Relaxed structures from a DFT study of Sn on Ta's site in Ta2O5 (C2/c)

They can include metastable forms and reference structures, such as a clean host or a free molecule. Learned potentials proposed many of the starting structures, and made any amorphous part.

A periodic cell (O50SnTa19, charge -1), relaxed in r2SCAN:
70
Lattice="6.4114 -7.3006 0.0282 -7.7548 -2.4335 5.341 -5.068 -7.3006 -5.3974" pbc="T T T"
Ta -0.722 -13.429 -4.122
O -5.444 -6.875 -4.052
Ta -3.627 -11 -3.952
Sn -3.593 -6.102 -3.919
O -1.783 -14.953 -3.38
O -1.792 -10.078 -3.385
O 2.07 -11.827 -2.827
O -4.3 -9.467 -2.847
O -0.761 -12.436 -2.552
O -7.174 -10 -2.579
O -0.783 -7.553 -2.556
O -3.283 -11.823 -2.019
O 3.134 -9.373 -1.984
O -3.287 -6.945 -1.98
Ta -1.459 -10.961 -1.453
Ta -7.851 -8.497 -1.462
O -6.09 -12.619 -1.392
O -6.074 -7.798 -1.356
Ta -1.428 -6.048 -1.416
Ta 2.092 -10.919 -1.257
O 0.314 -10.219 -1.334
Ta -4.297 -8.508 -1.281
O 0.346 -5.351 -1.335
Ta -4.348 -13.433 -1.249
Ta 2.124 -6.062 -1.246
O -2.436 -14.251 -0.693
O -8.86 -11.827 -0.732
O -2.457 -9.386 -0.695
O 3.959 -6.951 -0.674
O -2.46 -4.515 -0.695
O -5 -14.882 -0.275
O -4.965 -10.004 -0.154
O 1.452 -7.584 -0.156
O -4.968 -5.129 -0.159
O 1.445 -2.72 -0.128
O -7.846 -14.332 0.107
O -1.442 -11.888 0.144
O -7.839 -9.465 0.105
O -1.442 -7.032 0.138
O -1.443 -2.169 0.131
O -10.338 -10.133 0.602
O -3.956 -12.517 0.674
O -3.952 -7.646 0.673
O 2.45 -5.217 0.683
O -3.949 -2.772 0.676
Ta -8.541 -10.962 1.222
Ta -2.114 -8.549 1.248
Ta -8.519 -6.095 1.216
O -6.751 -11.672 1.308
O -0.334 -9.238 1.348
O -6.744 -6.808 1.314
O -0.345 -4.375 1.33
Ta -2.123 -3.668 1.254
Ta -4.981 -10.979 1.409
Ta 1.442 -8.516 1.439
Ta -4.971 -6.099 1.407
O -3.127 -10.08 1.99
O -9.501 -7.625 1.989
O -3.128 -5.214 1.985
O -5.637 -9.466 2.524
O 0.783 -7 2.502
O -5.634 -4.612 2.533
O -2.113 -7.565 2.808
O -8.517 -5.124 2.787
O -4.619 -6.96 3.349
O -4.621 -2.092 3.345
Ta -2.782 -10.936 3.937
Ta -2.774 -6.063 3.938
O -1.006 -10.224 4.022
Ta -5.649 -3.632 4.108

A periodic cell (O50SnTa19, charge +1), relaxed in r2SCAN:
70
Lattice="6.4114 -7.3006 0.0282 -7.7548 -2.4335 5.341 -5.068 -7.3006 -5.3974" pbc="T T T"
Ta -0.801 -13.414 -4.139
Ta -3.621 -10.974 -3.963
O -5.54 -6.926 -4.042
Sn -3.689 -6.33 -4.006
O -1.821 -14.954 -3.362
O -1.769 -10.068 -3.383
O 2.816 -11.787 -2.908
O -4.299 -9.464 -2.861
O -0.842 -7.428 -2.673
O -7.18 -9.993 -2.554
O -0.753 -12.465 -2.544
O -3.233 -11.827 -2.008
O 3.131 -9.352 -1.961
O -3.322 -6.965 -2.019
Ta -1.46 -10.93 -1.534
O 0.424 -10.347 -1.489
Ta -7.855 -8.473 -1.472
O -6.108 -12.633 -1.378
O -6.08 -7.794 -1.351
Ta -1.478 -6.103 -1.357
O 0.287 -5.367 -1.357
Ta -4.321 -8.536 -1.268
Ta 2.073 -6.053 -1.251
Ta -4.377 -13.422 -1.189
Ta 2.189 -10.861 -1.074
O -8.86 -11.833 -0.745
O -2.43 -9.386 -0.715
O 3.924 -6.956 -0.679
O -2.451 -14.25 -0.617
O -2.434 -4.536 -0.603
O -5.013 -14.882 -0.227
O -4.965 -10.02 -0.155
O -4.94 -5.191 -0.238
O 1.449 -2.748 -0.161
O 1.425 -7.58 -0.148
O -7.86 -14.336 0.118
O -7.822 -9.469 0.087
O -1.36 -11.773 0.168
O -1.424 -7.064 0.171
O -1.46 -2.189 0.163
O -3.93 -12.46 0.636
O -10.324 -10.185 0.552
O -3.973 -2.785 0.649
O -3.947 -7.669 0.664
O 2.433 -5.22 0.678
Ta -8.465 -5.891 1.137
Ta -8.499 -10.954 1.16
O -6.742 -11.704 1.328
O -0.34 -9.266 1.35
Ta -2.125 -8.594 1.267
O -6.785 -6.804 1.301
Ta -2.063 -3.701 1.31
Ta -4.993 -10.95 1.444
Ta -4.981 -6.129 1.374
O -0.316 -4.411 1.383
Ta 1.388 -8.45 1.486
O -3.14 -10.091 2.012
O -3.145 -5.223 1.983
O -9.908 -7.365 2.167
O -5.675 -9.45 2.509
O 0.749 -6.984 2.533
O -5.646 -4.615 2.455
O -2.118 -7.588 2.814
O -8.521 -5.098 2.8
O -4.646 -6.966 3.33
O -4.632 -2.098 3.332
Ta -2.79 -6.097 3.924
Ta -2.776 -10.927 3.985
Ta -5.637 -3.67 4.045
O -0.992 -10.233 4.058

A periodic cell (O50SnTa19, atomic moments summing to 0.8 μB), relaxed in r2SCAN:
70
Lattice="6.4114 -7.3006 0.0282 -7.7548 -2.4335 5.341 -5.068 -7.3006 -5.3974" pbc="T T T"
Ta -0.728 -13.412 -4.116
O -5.436 -6.834 -4.066
Ta -3.626 -10.944 -3.995
Sn -3.578 -6.134 -3.836
O -1.786 -14.935 -3.368
O -1.79 -10.058 -3.383
O 2.074 -11.825 -2.838
O -4.299 -9.444 -2.845
O -7.174 -10.009 -2.568
O -0.784 -7.537 -2.557
O -0.773 -12.411 -2.549
O -3.279 -11.767 -2.038
O 3.142 -9.366 -1.981
O -3.283 -6.945 -1.949
Ta -1.417 -10.911 -1.456
Ta -7.836 -8.527 -1.491
O -6.079 -12.666 -1.36
O -6.086 -7.778 -1.358
Ta -1.407 -6.048 -1.406
Ta -4.282 -13.275 -1.343
Ta 2.11 -10.916 -1.262
O 0.337 -10.187 -1.323
Ta -4.305 -8.509 -1.261
O 0.35 -5.326 -1.329
Ta 2.119 -6.05 -1.24
O -2.579 -14.298 -0.683
O -8.867 -11.813 -0.734
O -2.461 -9.374 -0.693
O 3.956 -6.93 -0.662
O -2.454 -4.504 -0.692
O -4.898 -14.908 -0.289
O -4.977 -10.005 -0.157
O -4.967 -5.119 -0.168
O 1.432 -2.688 -0.161
O 1.452 -7.562 -0.147
O -7.828 -14.321 0.111
O -1.47 -11.915 0.098
O -7.851 -9.448 0.099
O -1.445 -2.15 0.14
O -1.438 -7.019 0.151
O -10.347 -10.107 0.6
O -3.974 -12.508 0.662
O -3.96 -7.637 0.682
O 2.453 -5.181 0.684
O -3.946 -2.758 0.677
Ta -8.54 -10.941 1.212
Ta -8.544 -6.074 1.234
Ta -2.125 -3.671 1.236
O -6.759 -11.654 1.314
O -0.337 -9.224 1.347
Ta -2.12 -8.533 1.258
O -6.764 -6.788 1.296
O -0.34 -4.352 1.339
Ta -4.986 -10.963 1.419
Ta 1.437 -8.515 1.434
Ta -4.989 -6.085 1.399
O -3.134 -10.07 1.989
O -9.513 -7.622 1.994
O -3.127 -5.204 1.983
O -5.64 -9.451 2.53
O 0.78 -6.97 2.502
O -5.638 -4.596 2.525
O -2.111 -7.559 2.823
O -8.513 -5.106 2.794
O -4.628 -2.076 3.327
O -4.62 -6.941 3.352
Ta -2.789 -10.91 3.948
Ta -2.81 -6.066 3.937
O -1.014 -10.2 4.015
Ta -5.655 -3.595 4.089

A periodic cell (O120SnTa47, charge -1), relaxed in r2SCAN:
168
Lattice="-12.8228 0 -0.0563 -3.7247 7.3006 -10.7666 -3.7247 -7.3006 -10.7666" pbc="T T T"
O -17.787 -0.4 -20.934
O -7.833 0.437 -20.189
O -10.591 -0.352 -19.539
O -13.102 0.261 -19.001
O -15.992 -0.264 -18.742
O -12.079 -2.094 -18.181
O -18.496 0.349 -18.181
Ta -10.24 -1.199 -17.606
Ta -16.636 1.247 -17.612
O -8.464 -0.499 -17.496
O -14.865 1.943 -17.515
Ta -6.688 -1.204 -17.416
Ta -13.09 1.223 -17.429
O -17.667 -2.09 -16.89
O -11.251 0.343 -16.858
O -17.665 2.784 -16.882
O -7.352 -2.71 -16.299
O -13.756 -0.276 -16.305
O -7.352 2.169 -16.293
O -16.656 0.264 -16.054
O -10.243 -2.171 -16.037
O -10.241 2.697 -16.025
O -12.749 -2.792 -15.502
O -6.341 -0.351 -15.467
O -12.748 2.085 -15.487
Ta -10.908 -3.674 -14.918
O -15.549 -1.949 -14.856
Ta -17.323 -1.243 -14.941
Ta -10.909 1.195 -14.91
Ta -17.326 3.635 -14.939
O -9.131 -4.383 -14.83
O -9.131 0.49 -14.821
O -15.549 2.926 -14.846
Ta -13.773 3.635 -14.751
Ta -7.357 -3.675 -14.728
Ta -13.768 -1.261 -14.733
Ta -7.356 1.197 -14.732
O -5.522 -2.782 -14.152
O -11.927 -0.349 -14.18
O -11.921 4.511 -14.176
O -5.515 2.085 -14.146
O -14.42 -4.579 -13.687
O -8.03 -2.17 -13.616
O -14.443 0.262 -13.638
O -8.024 2.7 -13.61
O -14.424 5.129 -13.634
O -17.325 -5.131 -13.378
O -10.902 -2.711 -13.35
O -17.326 -0.272 -13.375
O -17.325 4.599 -13.368
O -10.907 2.158 -13.339
O -7.013 -4.522 -12.787
O -13.413 -2.095 -12.813
O -7.014 0.342 -12.781
O -13.419 2.772 -12.808
O -7.01 5.214 -12.778
Ta -11.579 -6.066 -12.231
Ta -5.168 -3.629 -12.197
O -16.231 -2.898 -12.187
Ta -11.61 -1.22 -12.236
Ta -5.172 1.229 -12.203
O -16.218 1.934 -12.163
Ta -11.579 3.666 -12.228
Ta -5.168 6.105 -12.197
O -9.802 -5.359 -12.146
O -9.818 -0.505 -12.148
Ta -14.44 1.23 -12.073
O -9.802 4.372 -12.136
Ta -14.439 6.115 -12.06
Ta -8.027 -6.06 -12.035
Ta -14.49 -3.712 -12.043
Ta -8.045 -1.201 -12.047
Ta -8.026 3.67 -12.042
O -12.574 -4.523 -11.489
O -6.193 -2.088 -11.464
O -12.601 0.345 -11.49
O -6.186 2.776 -11.464
O -12.59 5.204 -11.498
O -15.13 -5.151 -11.066
O -15.107 -0.271 -10.952
O -15.112 4.579 -10.972
O -8.701 -2.702 -10.926
O -8.696 2.16 -10.931
O -8.697 7.03 -10.929
O -11.562 -7.034 -10.666
O -11.579 -2.159 -10.654
O -11.581 2.698 -10.658
O -5.172 -4.597 -10.632
O -5.175 0.265 -10.634
O -5.174 5.128 -10.635
O -7.696 -5.209 -10.11
O -14.095 -2.787 -10.125
O -7.685 -0.35 -10.101
O -14.093 2.084 -10.125
O -7.683 4.517 -10.097
Ta -5.798 -6.128 -9.518
Ta -12.25 -3.668 -9.55
Ta -5.845 -1.244 -9.522
O -10.476 0.487 -9.453
Ta -12.252 1.192 -9.548
Ta -5.841 3.628 -9.517
O -10.478 5.362 -9.457
Ta -12.266 6.076 -9.548
O -10.475 -4.375 -9.45
Ta -8.694 -3.682 -9.362
O -4.066 -1.94 -9.428
Ta -15.108 -1.247 -9.389
Ta -8.701 1.194 -9.362
O -4.064 2.924 -9.423
Ta -15.109 3.632 -9.396
Ta -8.704 6.067 -9.359
Sn -15.071 -6.109 -9.336
O -13.232 -5.201 -8.78
O -6.857 -2.783 -8.779
O -13.27 -0.348 -8.808
O -6.858 2.082 -8.784
O -13.269 4.513 -8.808
O -9.367 2.701 -8.252
O -2.997 -4.539 -8.222
O -9.365 -2.169 -8.241
O -2.955 0.265 -8.217
O -2.954 5.137 -8.222
O -12.251 -2.696 -7.978
O -5.844 -0.271 -7.955
O -12.255 2.16 -7.977
O -5.847 -5.137 -7.944
O -5.84 4.593 -7.949
O -8.362 -4.529 -7.41
O -14.761 -2.075 -7.437
O -8.352 0.344 -7.418
O -14.766 2.777 -7.443
Ta -12.919 -1.203 -6.86
Ta -12.925 3.667 -6.865
Ta -6.506 -3.651 -6.838
O -11.143 -0.494 -6.766
Ta -6.511 1.229 -6.835
O -11.149 4.371 -6.771
Ta -2.965 -3.628 -6.657
O -4.745 -2.916 -6.723
Ta -9.365 -1.205 -6.673
Ta -2.957 1.231 -6.65
O -4.735 1.936 -6.744
Ta -9.373 3.663 -6.678
O -7.531 -2.095 -6.096
O -13.94 0.347 -6.122
O -7.527 2.775 -6.103
O -10.043 -2.705 -5.557
O -10.033 2.149 -5.581
O -3.627 -0.27 -5.53
O -12.924 -2.163 -5.287
O -6.51 0.262 -5.269
O -12.928 2.7 -5.295
O -2.611 -2.774 -4.685
O -9.021 -0.349 -4.731
O -2.614 2.084 -4.702
Ta -7.189 -1.242 -4.151
Ta -13.595 1.196 -4.176
O -5.408 -1.942 -4.052
O -11.819 0.492 -4.087
Ta -3.634 -1.234 -3.959
Ta -10.045 1.209 -3.992
O -1.788 -0.346 -3.377
O -8.192 2.08 -3.42
O -4.295 0.268 -2.841
O -7.182 -0.273 -2.585
O -9.691 0.345 -2.058
O -12.489 -0.495 -1.406
O -2.463 0.345 -0.697

A periodic cell (O120SnTa47, charge +1), relaxed in r2SCAN:
168
Lattice="-12.8228 0 -0.0563 -3.7247 7.3006 -10.7666 -3.7247 -7.3006 -10.7666" pbc="T T T"
O -7.93 0.388 -20.165
O -10.625 -0.358 -19.534
O -13.118 0.259 -19.003
O -16.049 -0.126 -18.849
O -12.084 -2.094 -18.177
O -18.531 0.341 -18.2
Ta -10.247 -1.209 -17.597
O -8.471 -0.514 -17.485
Ta -16.664 1.205 -17.542
O -14.897 1.926 -17.526
Ta -6.707 -1.239 -17.395
Ta -13.109 1.216 -17.434
O -17.667 -2.087 -16.88
O -11.255 0.348 -16.864
O -17.617 2.783 -16.789
O -7.299 2.133 -16.367
O -7.362 -2.729 -16.288
O -13.762 -0.27 -16.297
O -10.248 -2.166 -16.02
O -16.628 0.235 -16.017
O -10.212 2.721 -16.038
O -12.755 -2.786 -15.492
O -6.328 -0.353 -15.467
O -12.721 2.085 -15.505
Ta -10.92 -3.666 -14.91
Ta -17.344 -1.286 -14.909
Ta -10.884 1.213 -14.941
Ta -17.226 3.624 -14.889
O -9.148 -4.391 -14.814
O -15.56 -1.97 -14.841
O -9.107 0.507 -14.849
O -15.49 2.9 -14.815
Ta -13.709 3.64 -14.771
Ta -7.382 -3.689 -14.705
Ta -13.794 -1.269 -14.728
Ta -7.333 1.208 -14.748
O -11.915 -0.337 -14.183
O -11.905 4.521 -14.185
O -5.532 -2.802 -14.132
O -5.494 2.102 -14.149
O -14.427 5.133 -13.686
O -14.417 -4.588 -13.649
O -8.03 -2.169 -13.609
O -14.434 0.262 -13.632
O -7.999 2.719 -13.649
O -17.332 -5.136 -13.353
O -17.331 -0.282 -13.367
O -10.893 2.161 -13.36
O -10.903 -2.707 -13.332
O -17.304 4.62 -13.345
O -7.027 -4.524 -12.767
O -13.404 -2.095 -12.807
O -7.013 0.351 -12.803
O -13.398 2.785 -12.815
O -7.001 5.224 -12.792
Ta -11.604 -1.148 -12.32
Ta -11.595 -6.06 -12.23
Ta -5.177 -3.637 -12.173
O -16.24 -2.907 -12.168
O -9.812 -0.482 -12.178
Ta -5.17 1.231 -12.202
O -16.221 1.949 -12.18
Ta -11.556 3.658 -12.234
Ta -5.165 6.124 -12.185
O -9.823 -5.336 -12.13
Ta -14.439 1.257 -12.081
Ta -8.012 3.664 -12.058
O -9.784 4.376 -12.149
Ta -14.436 6.081 -12.107
Ta -8.061 -6.046 -12.016
Ta -14.506 -3.714 -12.008
Ta -8.037 -1.189 -12.045
O -6.199 -2.087 -11.462
O -12.599 0.363 -11.499
O -6.181 2.781 -11.469
O -12.576 5.205 -11.503
O -12.587 -4.52 -11.405
O -15.147 -5.153 -11.006
O -15.102 4.565 -10.993
O -8.716 -2.687 -10.919
O -15.117 -0.228 -10.946
O -8.688 2.163 -10.948
O -8.714 7.03 -10.929
O -11.557 -7.046 -10.68
O -11.563 2.707 -10.66
O -5.179 -4.598 -10.601
O -11.518 -2.037 -10.635
O -5.172 0.269 -10.632
O -5.18 5.14 -10.632
O -14.078 -2.711 -10.157
O -14.054 6.858 -10.204
O -7.727 -5.206 -10.105
O -7.681 -0.341 -10.105
O -14.081 2.101 -10.127
O -7.683 4.52 -10.109
Ta -12.207 -3.445 -9.635
Ta -12.243 6.055 -9.574
Ta -5.887 -6.117 -9.522
Ta -5.842 -1.234 -9.519
O -10.47 0.502 -9.452
Ta -12.245 1.208 -9.543
Ta -5.835 3.632 -9.519
Sn -15.176 -6.325 -9.412
O -10.523 -4.35 -9.434
O -4.057 -1.934 -9.426
Ta -15.122 -1.184 -9.378
Ta -8.696 1.209 -9.369
O -4.058 2.934 -9.426
Ta -15.104 3.639 -9.401
O -10.479 5.344 -9.432
Ta -8.7 6.054 -9.36
Ta -8.729 -3.654 -9.348
O -6.863 -2.784 -8.787
O -13.265 -0.322 -8.792
O -6.852 2.09 -8.785
O -13.262 4.535 -8.797
O -13.636 -4.924 -8.591
O -15.067 -4.487 -8.343
O -9.364 2.709 -8.252
O -9.37 -2.148 -8.241
O -2.964 0.3 -8.212
O -2.952 5.15 -8.231
O -12.252 -2.65 -7.966
O -12.246 2.174 -7.973
O -5.849 -5.154 -7.942
O -5.84 -0.27 -7.949
O -5.845 4.597 -7.949
O -8.346 -4.523 -7.407
O -14.757 -2.029 -7.41
O -8.343 0.356 -7.42
O -14.762 2.791 -7.438
Ta -6.507 -3.645 -6.86
O -4.638 -3.042 -6.857
Ta -12.918 3.671 -6.858
Ta -12.902 -1.164 -6.831
Ta -6.51 1.244 -6.838
O -11.149 4.39 -6.765
Ta -9.349 -1.18 -6.666
O -11.125 -0.472 -6.742
O -4.733 1.951 -6.735
Ta -9.377 3.664 -6.676
Ta -2.956 1.261 -6.635
Ta -2.859 -3.536 -6.475
O -7.497 -2.084 -6.111
O -13.935 0.367 -6.109
O -7.531 2.78 -6.092
O -10.013 -2.709 -5.578
O -10.042 2.158 -5.569
O -3.616 -0.266 -5.528
O -12.921 -2.159 -5.268
O -6.503 0.278 -5.268
O -12.927 2.715 -5.279
O -2.608 -2.774 -4.714
O -9.009 -0.342 -4.727
O -2.619 2.086 -4.687
Ta -7.175 -1.216 -4.152
Ta -13.59 1.215 -4.164
O -5.393 -1.937 -4.078
O -11.821 0.496 -4.071
Ta -10.05 1.218 -3.982
Ta -3.655 -1.161 -3.917
O -1.79 -0.336 -3.37
O -8.203 2.09 -3.397
O -4.336 0.3 -2.855
O -7.169 -0.259 -2.581
O -9.688 0.339 -2.053
O -12.477 -0.486 -1.377
O -2.493 0.354 -0.705

A periodic cell (O120SnTa47, atomic moments summing to 0.8 μB), relaxed in r2SCAN:
168
Lattice="-12.8228 0 -0.0563 -3.7247 7.3006 -10.7666 -3.7247 -7.3006 -10.7666" pbc="T T T"
O -17.789 -0.389 -20.934
O -7.827 0.445 -20.205
O -10.593 -0.359 -19.542
O -13.094 0.275 -19.018
O -15.993 -0.255 -18.744
O -12.081 -2.089 -18.18
O -18.487 0.342 -18.143
Ta -10.235 -1.199 -17.605
Ta -16.615 1.244 -17.593
O -8.46 -0.5 -17.494
Ta -13.075 1.249 -17.454
O -14.853 1.96 -17.525
Ta -6.688 -1.222 -17.398
O -17.664 -2.093 -16.88
O -11.25 0.35 -16.867
O -17.656 2.783 -16.886
O -13.766 -0.261 -16.351
O -7.357 -2.72 -16.296
O -7.343 2.167 -16.302
O -10.239 -2.165 -16.033
O -16.638 0.265 -16.038
O -10.235 2.707 -16.038
O -12.75 -2.773 -15.502
O -6.334 -0.355 -15.457
O -12.744 2.089 -15.501
Ta -10.909 -3.665 -14.922
Ta -17.32 -1.246 -14.933
Ta -10.9 1.211 -14.921
O -15.547 2.926 -14.854
Ta -17.323 3.636 -14.943
O -9.134 -4.376 -14.819
O -15.535 -1.939 -14.842
Ta -13.762 -1.217 -14.784
O -9.126 0.497 -14.826
Ta -13.77 3.634 -14.76
Ta -7.357 -3.681 -14.721
Ta -7.349 1.202 -14.735
O -11.917 -0.341 -14.189
O -11.921 4.516 -14.184
O -5.512 -2.789 -14.144
O -5.508 2.084 -14.149
O -14.416 -4.557 -13.691
O -14.429 0.274 -13.653
O -8.018 -2.168 -13.615
O -8.019 2.7 -13.614
O -14.428 5.124 -13.64
O -17.321 -5.141 -13.37
O -10.914 -2.696 -13.352
O -17.317 -0.279 -13.365
O -17.327 4.6 -13.372
O -10.905 2.166 -13.348
O -7.008 -4.524 -12.776
O -13.408 -2.056 -12.832
O -7.002 0.345 -12.784
O -13.415 2.774 -12.814
O -7.012 5.214 -12.782
Ta -11.572 -6.108 -12.258
Ta -5.181 -3.649 -12.195
Ta -11.556 -1.178 -12.244
Ta -5.165 1.236 -12.202
O -16.209 1.937 -12.167
Ta -11.577 3.67 -12.229
Ta -5.173 6.103 -12.198
O -9.821 -5.355 -12.144
Ta -14.407 -3.572 -12.134
O -16.21 -2.96 -12.143
O -9.786 -0.479 -12.141
Ta -14.433 1.234 -12.079
O -9.8 4.373 -12.139
Ta -14.447 6.106 -12.068
Ta -8.038 -6.07 -12.036
Ta -8.011 -1.197 -12.048
Ta -8.025 3.669 -12.046
O -12.7 -4.58 -11.478
O -6.178 -2.091 -11.464
O -12.587 0.347 -11.498
O -6.184 2.777 -11.464
O -12.589 5.208 -11.495
O -15.06 -5.212 -11.098
O -15.096 -0.276 -10.964
O -15.112 4.58 -10.967
O -8.694 -2.695 -10.94
O -8.693 2.162 -10.931
O -8.705 7.027 -10.931
O -11.568 -7.034 -10.672
O -11.599 -2.192 -10.703
O -11.58 2.7 -10.662
O -5.151 -4.608 -10.631
O -5.171 0.271 -10.634
O -5.176 5.13 -10.635
O -7.692 -5.203 -10.114
O -14.102 -2.791 -10.142
O -7.678 -0.346 -10.103
O -14.09 2.083 -10.131
O -7.683 4.517 -10.098
Ta -5.809 -6.137 -9.518
O -10.485 -4.363 -9.475
Ta -12.265 -3.663 -9.534
Ta -5.839 -1.233 -9.516
O -10.474 0.488 -9.46
Ta -12.249 1.197 -9.546
Ta -5.84 3.629 -9.517
O -10.48 5.363 -9.455
Ta -12.267 6.068 -9.544
Ta -8.701 -3.67 -9.377
O -4.062 -1.933 -9.429
Ta -15.106 -1.236 -9.391
Ta -8.698 1.196 -9.364
O -4.063 2.926 -9.421
Ta -15.108 3.629 -9.392
Ta -8.706 6.06 -9.36
Sn -15.066 -6.149 -9.268
O -13.238 -5.203 -8.773
O -6.859 -2.776 -8.79
O -13.264 -0.347 -8.814
O -6.858 2.085 -8.78
O -13.269 4.514 -8.804
O -9.368 -2.164 -8.253
O -9.368 2.701 -8.251
O -2.994 -4.536 -8.241
O -2.954 0.27 -8.219
O -2.949 5.14 -8.217
O -5.846 -5.137 -7.951
O -12.247 -2.692 -7.978
O -12.253 2.162 -7.975
O -5.84 -0.266 -7.948
O -5.841 4.594 -7.947
O -8.354 -4.511 -7.427
O -14.754 -2.073 -7.445
O -8.35 0.345 -7.418
O -14.764 2.779 -7.44
Ta -6.493 -3.64 -6.851
Ta -12.924 -1.189 -6.857
Ta -12.923 3.665 -6.859
O -11.144 -0.49 -6.772
Ta -6.512 1.236 -6.833
O -11.148 4.375 -6.768
Ta -2.957 -3.627 -6.665
O -4.734 -2.909 -6.735
Ta -9.37 -1.202 -6.685
O -4.736 1.942 -6.739
Ta -9.372 3.667 -6.681
Ta -2.96 1.238 -6.65
O -7.527 -2.089 -6.103
O -13.94 0.353 -6.122
O -7.528 2.782 -6.096
O -10.038 -2.701 -5.563
O -10.032 2.159 -5.576
O -3.626 -0.265 -5.531
O -12.924 -2.157 -5.291
O -6.514 0.268 -5.265
O -12.927 2.701 -5.29
O -2.611 -2.773 -4.695
O -9.02 -0.345 -4.739
O -2.614 2.084 -4.697
Ta -7.184 -1.252 -4.173
Ta -13.595 1.196 -4.174
O -5.408 -1.942 -4.06
O -11.817 0.496 -4.086
Ta -3.63 -1.234 -3.964
Ta -10.04 1.199 -4.001
O -1.792 -0.344 -3.383
O -8.195 2.09 -3.411
O -4.304 0.268 -2.841
O -7.185 -0.285 -2.583
O -9.698 0.341 -2.073
O -12.494 -0.496 -1.414
O -2.475 0.347 -0.703

A periodic cell (O50SnTa19, charge +1), relaxed in HSE06:
70
Lattice="6.4114 -7.3006 0.0282 -7.7548 -2.4335 5.341 -5.068 -7.3006 -5.3974" pbc="T T T"
Ta -0.803 -13.413 -4.145
O -5.536 -6.889 -4.051
Ta -3.616 -10.972 -3.954
Sn -3.687 -6.333 -3.995
O -1.823 -14.946 -3.353
O -1.765 -10.057 -3.376
O 2.832 -11.818 -2.897
O -4.287 -9.474 -2.841
O -0.857 -7.421 -2.689
O -0.761 -12.453 -2.567
O -7.196 -9.985 -2.58
O -3.222 -11.827 -2.014
O 3.131 -9.365 -1.971
O -3.324 -6.977 -2.03
Ta -1.463 -10.935 -1.547
O 0.431 -10.37 -1.482
Ta -7.857 -8.478 -1.478
O -6.109 -12.665 -1.372
O -6.081 -7.825 -1.357
Ta -1.48 -6.105 -1.366
O 0.289 -5.399 -1.355
Ta -4.316 -8.544 -1.262
Ta -4.378 -13.437 -1.168
Ta 2.077 -6.059 -1.244
Ta 2.19 -10.861 -1.07
O -8.859 -11.838 -0.734
O -2.43 -9.393 -0.71
O 3.926 -6.966 -0.673
O -2.443 -14.254 -0.611
O -2.432 -4.544 -0.597
O -4.992 -14.883 -0.207
O -4.925 -5.183 -0.216
O -4.956 -10.01 -0.135
O 1.439 -7.57 -0.123
O 1.463 -2.739 -0.135
O -7.877 -14.343 0.097
O -7.844 -9.473 0.067
O -1.441 -7.067 0.148
O -1.474 -2.197 0.141
O -1.369 -11.774 0.154
O -10.33 -10.176 0.547
O -3.931 -12.454 0.63
O -3.978 -2.78 0.631
O -3.948 -7.662 0.655
O 2.431 -5.213 0.672
Ta -8.46 -5.88 1.124
Ta -8.505 -10.943 1.158
O -6.744 -11.666 1.326
Ta -2.133 -8.588 1.261
O -6.773 -6.771 1.296
Ta -2.063 -3.7 1.301
Ta -4.991 -10.944 1.448
O -0.345 -9.232 1.351
Ta -4.972 -6.122 1.38
O -0.316 -4.385 1.384
Ta 1.386 -8.437 1.499
O -3.139 -10.082 2.015
O -3.14 -5.214 1.99
O -9.927 -7.365 2.176
O -5.659 -9.461 2.531
O -5.629 -4.624 2.48
O 0.76 -6.99 2.557
O -2.134 -7.579 2.793
O -8.535 -5.09 2.776
O -4.649 -6.974 3.324
O -4.636 -2.105 3.327
Ta -2.797 -6.101 3.921
Ta -2.781 -10.936 3.978
O -0.995 -10.267 4.054
Ta -5.635 -3.674 4.052

A periodic cell (O50SnTa19, net moment 1 μB), relaxed in HSE06:
70
Lattice="6.4114 -7.3006 0.0282 -7.7548 -2.4335 5.341 -5.068 -7.3006 -5.3974" pbc="T T T"
Ta -0.726 -13.423 -4.118
O -5.439 -6.819 -4.057
Ta -3.617 -10.948 -3.99
Sn -3.575 -6.155 -3.815
O -1.782 -14.94 -3.358
O -1.787 -10.063 -3.374
O 2.092 -11.849 -2.807
O -4.279 -9.459 -2.826
O -0.788 -12.415 -2.565
O -7.189 -10.008 -2.576
O -0.795 -7.544 -2.569
O -3.28 -11.786 -2.04
O 3.141 -9.389 -1.985
O -3.279 -6.967 -1.945
Ta -1.408 -10.93 -1.455
Ta -7.839 -8.535 -1.485
O -6.082 -7.823 -1.351
Ta -1.404 -6.07 -1.397
Ta -4.256 -13.297 -1.331
O -6.062 -12.734 -1.339
O 0.345 -10.231 -1.318
Ta -4.301 -8.533 -1.251
O 0.356 -5.373 -1.323
Ta 2.119 -10.938 -1.246
Ta 2.13 -6.069 -1.226
O -2.579 -14.32 -0.665
O -8.857 -11.834 -0.719
O -2.455 -9.397 -0.678
O 3.962 -6.956 -0.651
O -2.443 -4.526 -0.675
O -4.916 -14.94 -0.272
O -4.958 -10.017 -0.135
O 1.467 -7.567 -0.124
O -4.947 -5.126 -0.141
O 1.447 -2.694 -0.143
O -7.845 -14.344 0.097
O -1.482 -11.933 0.082
O -7.857 -9.466 0.089
O -1.442 -7.039 0.143
O -1.455 -2.17 0.125
O -10.339 -10.115 0.595
O -3.973 -12.519 0.662
O -3.956 -7.646 0.682
O 2.45 -5.184 0.682
O -3.942 -2.763 0.678
Ta -8.538 -10.951 1.214
Ta -8.546 -6.094 1.228
Ta -2.122 -3.676 1.243
O -6.753 -11.638 1.322
Ta -2.12 -8.543 1.26
O -6.758 -6.767 1.3
Ta -4.984 -10.974 1.433
O -0.333 -9.207 1.35
Ta 1.444 -8.522 1.442
Ta -4.977 -6.092 1.411
O -0.334 -4.329 1.351
O -3.128 -10.079 2.002
O -9.516 -7.63 2.008
O -3.116 -5.208 1.996
O 0.801 -6.994 2.53
O -5.615 -4.617 2.547
O -5.62 -9.472 2.554
O -2.124 -7.568 2.808
O -8.532 -5.123 2.773
O -4.627 -2.094 3.327
O -4.613 -6.963 3.353
Ta -2.787 -10.939 3.943
Ta -2.8 -6.083 3.939
O -1.009 -10.253 4.011
Ta -5.647 -3.617 4.095
